Relaxed crystal structures

Ba3EuBr4F4 (P4mm), relaxed in r2SCAN:
{"group": "P4mm", "cell": {"a": 4.446, "c": 14.874}, "sites": [["Ba", "1a", 0, 0, 0], ["Ba", "1a", 0, 0, 0.486], ["Ba", "1b", 0.5, 0.5, 0.6828], ["Eu", "1b", 0.5, 0.5, 0.1831], ["Br", "1a", 0, 0, 0.2578], ["Br", "1a", 0, 0, 0.7656], ["Br", "1b", 0.5, 0.5, 0.4029], ["Br", "1b", 0.5, 0.5, 0.9184], ["F", "2c", 0.5, 0, 0.0972], ["F", "2c", 0.5, 0, 0.5847]]}

Ba3IBr2F3 (P4/nmm), relaxed in r2SCAN:
{"group": "P4/nmm", "origin": 1, "cell": {"a": 4.567, "c": 23.229}, "sites": [["Ba", "2c", 0, 0.5, 0.0601], ["Ba", "2c", 0, 0.5, 0.3782], ["Ba", "2c", 0, 0.5, 0.7423], ["F", "2a", 0, 0, 0], ["F", "4f", 0, 0, 0.318], ["Br", "2c", 0, 0.5, 0.2074], ["Br", "2c", 0, 0.5, 0.8895], ["I", "2c", 0, 0.5, 0.5567]]}

Ba3SrI4F4 (P4mm), relaxed in r2SCAN:
{"group": "P4mm", "cell": {"a": 4.567, "c": 16.579}, "sites": [["Sr", "1b", 0.5, 0.5, 0.0719], ["Ba", "1a", 0, 0, 0.4049], ["Ba", "1b", 0.5, 0.5, 0.574], ["Ba", "1a", 0, 0, 0.9157], ["I", "1a", 0, 0, 0.1595], ["I", "1b", 0.5, 0.5, 0.3154], ["I", "1a", 0, 0, 0.6665], ["I", "1b", 0.5, 0.5, 0.8261], ["F", "2c", 0.5, 0, -0.0005], ["F", "2c", 0.5, 0, 0.4903]]}

Ba2IBrF2 (P4mm), relaxed in r2SCAN:
{"group": "P4mm", "cell": {"a": 4.57, "c": 7.99}, "sites": [["Ba", "1a", 0, 0, 0.1756], ["Ba", "1b", 0.5, 0.5, 0.8264], ["Br", "1b", 0.5, 0.5, 0.3162], ["I", "1a", 0, 0, 0.632], ["F", "2c", 0.5, 0, -0.0058]]}

Ba2IBrF2 (P4/nmm), relaxed in r2SCAN:
{"group": "P4/nmm", "origin": 1, "cell": {"a": 4.587, "c": 15.731}, "sites": [["Ba", "2c", 0, 0.5, 0.0874], ["Ba", "2c", 0, 0.5, 0.5889], ["I", "2c", 0, 0.5, 0.3198], ["Br", "2c", 0, 0.5, 0.8348], ["F", "2a", 0, 0, 0], ["F", "2b", 0, 0, 0.5]]}

Ba2IBrF2 (P4mm), relaxed in r2SCAN:
{"group": "P4mm", "cell": {"a": 4.585, "c": 23.646}, "sites": [["Ba", "1a", 0, 0, 0.0592], ["Ba", "1b", 0.5, 0.5, 0.276], ["Ba", "1a", 0, 0, 0.3934], ["Ba", "1b", 0.5, 0.5, 0.6099], ["Ba", "1a", 0, 0, 0.7283], ["Ba", "1b", 0.5, 0.5, 0.9427], ["Br", "1b", 0.5, 0.5, 0.1095], ["Br", "1b", 0.5, 0.5, 0.4436], ["Br", "1a", 0, 0, 0.8894], ["I", "1a", 0, 0, 0.2136], ["I", "1a", 0, 0, 0.5477], ["I", "1b", 0.5, 0.5, 0.7878], ["F", "2c", 0.5, 0, 0.0001], ["F", "2c", 0.5, 0, 0.334], ["F", "2c", 0.5, 0, 0.6683]]}

Ba4I3ClF4 (P4mm), relaxed in r2SCAN:
{"group": "P4mm", "cell": {"a": 4.578, "c": 16.24}, "sites": [["Ba", "1a", 0, 0, 0.0879], ["Ba", "1b", 0.5, 0.5, 0.4006], ["Ba", "1a", 0, 0, 0.5729], ["Ba", "1b", 0.5, 0.5, 0.9185], ["Cl", "1b", 0.5, 0.5, 0.1493], ["I", "1a", 0, 0, 0.3076], ["I", "1b", 0.5, 0.5, 0.6608], ["I", "1a", 0, 0, 0.8213], ["F", "2c", 0.5, 0, 0.0007], ["F", "2c", 0.5, 0, 0.484]]}
